Relaxed crystal structures

Ga3Te2 (P63/mmc), relaxed in r2SCAN+rVV10:
{"group": "P6_3/mmc", "cell": {"a": 4.213, "c": 17.963}, "sites": [["Ga", "2a", 0, 0, 0], ["Ga", "4f", "1/3", "2/3", 0.1789], ["Te", "4f", "1/3", "2/3", 0.603]]}

Ga3Te2 (C2/m), relaxed in r2SCAN+rVV10:
{"group": "C2/m", "cell": {"a": 15.022, "b": 4.083, "c": 11.098, "beta": 122.33}, "sites": [["Ga", "4i", 0.0849, 0, 1.0044], ["Ga", "4i", 0.2726, 0, 0.1994], ["Ga", "4i", 0.139, 0, 0.3233], ["Te", "4i", 0.5595, 0, 0.8265], ["Te", "4i", 0.8252, 0, 0.3861]]}

Ga3Te2 (P3m1), relaxed in r2SCAN+rVV10:
{"group": "P3m1", "cell": {"a": 4.032, "c": 20.39}, "sites": [["Ga", "1b", "1/3", "2/3", 0.0214], ["Ga", "1b", "1/3", "2/3", 0.1419], ["Te", "1a", 0, 0, 0.2047], ["Te", "1b", "1/3", "2/3", 0.3724], ["Ga", "1a", 0, 0, 0.4349], ["Ga", "1a", 0, 0, 0.5539], ["Te", "1b", "1/3", "2/3", 0.6164], ["Te", "1a", 0, 0, 0.7831], ["Ga", "1c", "2/3", "1/3", 0.8457], ["Ga", "1c", "2/3", "1/3", 0.9662]]}

Ga3Te2 (P-3m1), relaxed in r2SCAN+rVV10:
{"group": "P-3m1", "cell": {"a": 4.067, "c": 39.85}, "sites": [["Ga", "2d", "1/3", "2/3", 0.0188], ["Ga", "2d", "2/3", "1/3", 0.0449], ["Ga", "2d", "2/3", "1/3", 0.1057], ["Te", "2d", "1/3", "2/3", 0.1374], ["Te", "2c", 0, 0, 0.2255], ["Ga", "2d", "1/3", "2/3", 0.2571], ["Ga", "2d", "1/3", "2/3", 0.318], ["Te", "2c", 0, 0, 0.3496], ["Te", "2d", "1/3", "2/3", 0.4382], ["Ga", "2c", 0, 0, 0.4697]]}

Ga3Te2 (R3m), relaxed in r2SCAN+rVV10:
{"group": "R3m", "cell": {"a": 7.827, "c": 19.209}, "sites": [["Ga", "3a", 0, 0, 0], ["Ga", "3a", 0, 0, 0.1308], ["Ga", "9b", 0.1785, 0.8215, 0.9663], ["Ga", "3a", 0, 0, 0.6382], ["Te", "3a", 0, 0, 0.3894], ["Te", "9b", 0.5011, 0.4989, 0.8819]]}

Ga3Te2 (P-3m1), relaxed in r2SCAN+rVV10:
{"group": "P-3m1", "cell": {"a": 4.07, "c": 79.711}, "sites": [["Ga", "2c", 0, 0, 0.0151], ["Ga", "2d", "1/3", "2/3", 0.0279], ["Ga", "2c", 0, 0, 0.0471], ["Ga", "2d", "1/3", "2/3", 0.0598], ["Ga", "2d", "1/3", "2/3", 0.0901], ["Te", "2d", "2/3", "1/3", 0.1059], ["Te", "2c", 0, 0, 0.1498], ["Ga", "2d", "2/3", "1/3", 0.1656], ["Ga", "2d", "2/3", "1/3", 0.196], ["Te", "2c", 0, 0, 0.2118], ["Te", "2d", "2/3", "1/3", 0.2563], ["Ga", "2c", 0, 0, 0.2721], ["Ga", "2c", 0, 0, 0.3025], ["Te", "2d", "2/3", "1/3", 0.3183], ["Te", "2c", 0, 0, 0.3628], ["Ga", "2d", "2/3", "1/3", 0.3786], ["Ga", "2d", "2/3", "1/3", 0.409], ["Te", "2c", 0, 0, 0.4248], ["Te", "2d", "2/3", "1/3", 0.4691], ["Ga", "2c", 0, 0, 0.4848]]}

Ga3Te2 (R-3m), relaxed in r2SCAN+rVV10:
{"group": "R-3m", "cell": {"a": 4.072, "c": 119.048}, "sites": [["Ga", "6c", 0, 0, 0.6729], ["Ga", "6c", 0, 0, 0.3483], ["Ga", "6c", 0, 0, 0.3687], ["Te", "6c", 0, 0, 0.7126], ["Te", "6c", 0, 0, 0.0752], ["Ga", "6c", 0, 0, 0.419], ["Ga", "6c", 0, 0, 0.4394], ["Te", "6c", 0, 0, 0.1166], ["Te", "6c", 0, 0, 0.8127], ["Ga", "6c", 0, 0, 0.4899]]}
